Relaxed surfaces of BO23Mo5Ba6 (P-1)

Miller indices refer to the conventional cell with roughly a = 7.9 Å, b = 7.9 Å, c = 19.4 Å, alpha = 90.5°, beta = 101.7°, gamma = 90.5°. A slab's termination, or an adsorbate's site, needn't be the most stable one. Unless it was free, the lattice is the bulk crystal's, which may come from another functional.

A (001) slab with H added as an adsorbate (2 B, 12 Ba, 1 H, 10 Mo and 46 O atoms, net moment 1 μB), relaxed in r2SCAN+U with the first 23 atoms held:
71
Lattice="7.8088 0 0 -0.1967 7.9356 0 0 0 33.9118" pbc="T T F"
O 5.341 7.495 6.747
O 4.63 2.315 6.773
O 0.899 6.168 7.235
Ba 5.074 4.897 7.748
Ba 1.108 0.748 7.794
Mo 5.059 0.918 7.754
B 0.885 5.196 8.208
O 7.599 4.503 8.59
O 3.615 0.417 8.679
O 6.491 1.351 8.73
O 2.183 5.112 8.69
O 4.46 3.341 9.844
O 1.696 2.293 9.879
O 5.459 6.427 9.908
O 0.436 7.377 9.978
Mo 3.072 2.841 10.844
Ba 7.052 3 10.826
Ba 2.915 6.784 10.878
Mo 6.832 6.906 10.934
O 3.568 1.474 11.845
O 2.54 4.221 11.821
O 6.558 0.37 11.895
O 7.302 5.523 11.931
O 0.681 2.308 13.11
O 5.445 3.493 13.085
O 4.469 6.269 13.098
O 1.429 7.452 13.111
Mo 1.147 0.912 14.093
Ba 5.046 0.928 14.094
Ba 1.073 4.872 14.107
Mo 4.972 4.879 14.079
O 7.567 0.451 15.092
O 2.532 1.369 15.097
O 3.592 4.403 15.082
O 6.356 5.348 15.08
O 5.573 2.431 16.329
O 0.538 3.349 16.309
O 1.583 6.39 16.336
O 4.343 7.335 16.339
Ba 3.045 2.887 17.324
Mo 6.964 2.895 17.321
Mo 2.963 6.861 17.342
Ba 6.875 6.872 17.296
O 2.673 0.306 18.34
O 7.451 1.509 18.311
O 6.507 4.301 18.296
O 3.449 5.47 18.327
O 4.582 2.366 19.495
O 0.585 6.193 19.532
O 5.354 7.535 19.514
O 1.585 3.429 19.581
Mo 5.048 0.99 20.487
Mo 1.101 4.828 20.534
Ba 5.061 5.011 20.536
Ba 1.069 0.763 20.632
O 3.659 0.533 21.504
O 6.427 1.529 21.454
O 7.513 4.334 21.508
O 2.482 5.347 21.531
O 4.477 3.439 22.687
O 1.627 2.437 22.792
O 5.679 6.577 22.752
O 0.252 7.25 22.866
B 6.963 6.533 23.202
Ba 6.93 2.882 23.572
Ba 3.194 6.896 23.596
Mo 3.082 2.955 23.686
O 7.169 5.509 24.257
H 0.273 5.586 24.553
O 3.648 1.599 24.662
O 2.624 4.339 24.677

A (001) slab with H added as an adsorbate (2 B, 12 Ba, 1 H, 10 Mo and 46 O atoms, net moment 1 μB), relaxed in r2SCAN+U with the first 23 atoms held:
71
Lattice="7.8088 0 0 -0.1967 7.9356 0 0 0 33.9118" pbc="T T F"
O 5.341 7.495 6.747
O 4.63 2.315 6.773
O 0.899 6.168 7.235
Ba 5.074 4.897 7.748
Ba 1.108 0.748 7.794
Mo 5.059 0.918 7.754
B 0.885 5.196 8.208
O 7.599 4.503 8.59
O 3.615 0.417 8.679
O 6.491 1.351 8.73
O 2.183 5.112 8.69
O 4.46 3.341 9.844
O 1.696 2.293 9.879
O 5.459 6.427 9.908
O 0.436 7.377 9.978
Mo 3.072 2.841 10.844
Ba 7.052 3 10.826
Ba 2.915 6.784 10.878
Mo 6.832 6.906 10.934
O 3.568 1.474 11.845
O 2.54 4.221 11.821
O 6.558 0.37 11.895
O 7.302 5.523 11.931
O 0.678 2.306 13.112
O 5.445 3.493 13.082
O 4.475 6.271 13.092
O 1.429 7.449 13.112
Mo 1.148 0.91 14.093
Ba 5.05 0.928 14.09
Ba 1.07 4.87 14.112
Mo 4.973 4.88 14.075
O 7.569 0.452 15.094
O 2.534 1.372 15.093
O 3.591 4.405 15.075
O 6.356 5.344 15.08
O 5.591 2.437 16.322
O 0.55 3.36 16.339
O 1.573 6.405 16.333
O 4.336 7.322 16.323
Ba 3.078 2.883 17.31
Mo 6.967 2.902 17.335
Mo 2.959 6.862 17.336
Ba 6.852 6.874 17.304
O 2.705 0.322 18.328
O 7.416 1.508 18.328
O 6.473 4.296 18.314
O 3.446 5.467 18.32
O 1.558 3.453 19.472
O 0.627 6.253 19.458
O 4.513 2.353 19.597
O 5.361 7.479 19.551
Mo 1.069 4.847 20.432
Mo 5.03 0.932 20.527
Ba 1.124 0.845 20.598
Ba 4.947 4.925 20.559
O 7.442 4.376 21.358
O 2.406 5.33 21.499
O 3.715 0.358 21.562
O 6.391 1.393 21.555
O 1.764 2.529 22.608
H 5.86 7.551 22.647
O 4.625 3.378 22.848
O 0.381 7.564 22.881
O 5.962 6.67 23.036
B 7.372 6.584 23.358
Ba 7.203 3.164 23.64
Mo 3.167 2.759 23.691
Ba 2.531 6.627 23.858
O -0.003 5.543 24.096
O 3.507 1.264 24.551
O 2.677 3.997 24.827

A (001) slab with H added as an adsorbate (2 B, 12 Ba, 1 H, 10 Mo and 46 O atoms, net moment 1 μB), relaxed in r2SCAN+U with the first 23 atoms held:
71
Lattice="7.8088 0 0 -0.1967 7.9356 0 0 0 33.9118" pbc="T T F"
O 5.341 7.495 6.747
O 4.63 2.315 6.773
O 0.899 6.168 7.235
Ba 5.074 4.897 7.748
Ba 1.108 0.748 7.794
Mo 5.059 0.918 7.754
B 0.885 5.196 8.208
O 7.599 4.503 8.59
O 3.615 0.417 8.679
O 6.491 1.351 8.73
O 2.183 5.112 8.69
O 4.46 3.341 9.844
O 1.696 2.293 9.879
O 5.459 6.427 9.908
O 0.436 7.377 9.978
Mo 3.072 2.841 10.844
Ba 7.052 3 10.826
Ba 2.915 6.784 10.878
Mo 6.832 6.906 10.934
O 3.568 1.474 11.845
O 2.54 4.221 11.821
O 6.558 0.37 11.895
O 7.302 5.523 11.931
O 0.674 2.304 13.12
O 5.447 3.494 13.082
O 4.479 6.272 13.086
O 1.432 7.451 13.119
Mo 1.148 0.91 14.103
Ba 5.051 0.924 14.086
Ba 1.067 4.872 14.114
Mo 4.975 4.882 14.071
O 7.57 0.449 15.104
O 2.536 1.376 15.099
O 3.591 4.414 15.072
O 6.352 5.35 15.082
O 5.617 2.442 16.297
O 0.575 3.365 16.339
O 1.545 6.398 16.338
O 4.31 7.341 16.331
Ba 3.131 2.898 17.306
Mo 6.986 2.9 17.322
Mo 2.925 6.882 17.336
Ba 6.808 6.873 17.324
O 2.644 0.35 18.305
O 7.42 1.494 18.309
O 6.469 4.279 18.309
O 3.419 5.507 18.34
O 1.576 3.455 19.394
O 0.56 6.278 19.493
O 5.31 7.503 19.63
O 4.501 2.29 19.665
Mo 1.028 4.816 20.382
Ba 1.112 0.927 20.512
Ba 4.92 4.936 20.648
Mo 4.973 0.906 20.657
O 7.441 4.211 21.262
O 2.323 5.26 21.509
O 3.59 0.276 21.587
O 6.403 1.305 21.648
H 7.15 0.042 22.512
O 4.358 2.98 22.552
O 1.466 2.335 22.818
O -0.157 7.396 22.874
O 5.813 5.802 23.081
B 7.077 6.178 23.395
Ba 6.856 3.259 23.649
Mo 3.021 2.58 23.669
Ba 2.543 6.511 23.844
O 0.162 5.458 24.123
O 3.407 1.132 24.594
O 2.877 3.951 24.749

A (001) slab (2 B, 12 Ba, 10 Mo and 46 O atoms, net moment 2 μB), relaxed in r2SCAN+U with the first 23 atoms held:
70
Lattice="7.8088 0 0 -0.1967 7.9356 0 0 0 33.9118" pbc="T T F"
O 5.341 7.495 6.747
O 4.63 2.315 6.773
O 0.899 6.168 7.235
Ba 5.074 4.897 7.748
Ba 1.108 0.748 7.794
Mo 5.059 0.918 7.754
B 0.885 5.196 8.208
O 7.599 4.503 8.59
O 3.615 0.417 8.679
O 6.491 1.351 8.73
O 2.183 5.112 8.69
O 4.46 3.341 9.844
O 1.696 2.293 9.879
O 5.459 6.427 9.908
O 0.436 7.377 9.978
Mo 3.072 2.841 10.844
Ba 7.052 3 10.826
Ba 2.915 6.784 10.878
Mo 6.832 6.906 10.934
O 3.568 1.474 11.845
O 2.54 4.221 11.821
O 6.558 0.37 11.895
O 7.302 5.523 11.931
O 0.681 2.305 13.113
O 5.447 3.492 13.084
O 4.473 6.268 13.097
O 1.431 7.451 13.113
Mo 1.151 0.91 14.097
Ba 5.052 0.926 14.09
Ba 1.076 4.87 14.108
Mo 4.976 4.878 14.079
O 7.572 0.45 15.096
O 2.538 1.369 15.097
O 3.597 4.403 15.082
O 6.36 5.345 15.081
O 5.596 2.435 16.316
O 0.561 3.354 16.317
O 1.576 6.393 16.332
O 4.339 7.336 16.331
Ba 3.082 2.878 17.323
Mo 6.983 2.893 17.317
Mo 2.96 6.861 17.335
Ba 6.859 6.868 17.305
O 2.686 0.312 18.329
O 7.452 1.498 18.3
O 6.505 4.289 18.301
O 3.464 5.471 18.317
O 1.575 3.433 19.518
O 0.635 6.217 19.481
O 4.566 2.33 19.567
O 5.397 7.519 19.593
Mo 1.104 4.834 20.478
Ba 5.021 4.955 20.536
Ba 1.08 0.804 20.587
Mo 5.061 0.964 20.57
O 7.5 4.365 21.435
O 6.436 1.513 21.534
O 2.478 5.314 21.504
O 3.673 0.465 21.569
O 1.643 2.454 22.679
O 4.518 3.389 22.739
O 5.757 6.627 22.718
O 0.34 7.238 22.825
B 7.053 6.544 23.206
Ba 7.028 3.061 23.62
Mo 3.072 2.886 23.66
Ba 2.86 6.843 23.664
O 7.037 5.575 24.182
O 3.497 1.489 24.642
O 2.587 4.243 24.665
